Relaxed structures: PdAl with Au on 4 of 12 Pd sites

The cell and atoms relaxed within their starting symmetry. The learned potential PET-MAD chose the sites of any additives.

The crystal (Al12Au4Pd8), relaxed in r2SCAN:
24
Lattice="6.9665 0.0014 0.0051 -3.482 6.0437 0.0053 0.0062 0.011 8.5176" pbc="T T T"
Al 2.864 2.388 0.475
Al -1.683 4.225 0.505
Al 2.374 5.472 0.455
Pd 3.495 0.012 1.293
Al -0.076 2.001 1.543
Pd 4.523 2.629 2.443
Au 1.729 3.787 2.415
Pd -2.789 5.647 2.39
Al 5.245 0.254 3.243
Al 2.389 1.334 3.258
Al -0.708 4.422 3.311
Pd 0.003 2.006 4.117
Al 3.51 4.11 4.361
Au 4.14 1.642 5.232
Pd 1.067 4.646 5.227
Pd -1.735 5.837 5.272
Al 6.304 0.416 6.071
Al 1.673 2.27 6.072
Al -1.01 3.436 6.127
Au 3.468 4.042 7.02
Al 0.063 5.998 7.222
Au 1.106 0.654 8.098
Pd 5.236 1.815 8.073
Pd 0.699 3.632 8.112
